Relaxed crystal structures

Mg2HgCdTe4 (I-42m), relaxed in r2SCAN+rVV10:
{"group": "I-42m", "cell": {"a": 6.509, "c": 12.903}, "sites": [["Mg", "4d", 0, 0.5, 0.25], ["Hg", "2a", 0, 0, 0], ["Cd", "2b", 0, 0, 0.5], ["Te", "8i", 0.2493, 0.2493, 0.3717]]}

Mg2CdZnTe4 (I-42m), relaxed in r2SCAN+rVV10:
{"group": "I-42m", "cell": {"a": 6.388, "c": 12.723}, "sites": [["Mg", "4d", 0, 0.5, 0.25], ["Zn", "2a", 0, 0, 0], ["Cd", "2b", 0, 0, 0.5], ["Te", "8i", 0.2625, 0.2625, 0.3773]]}
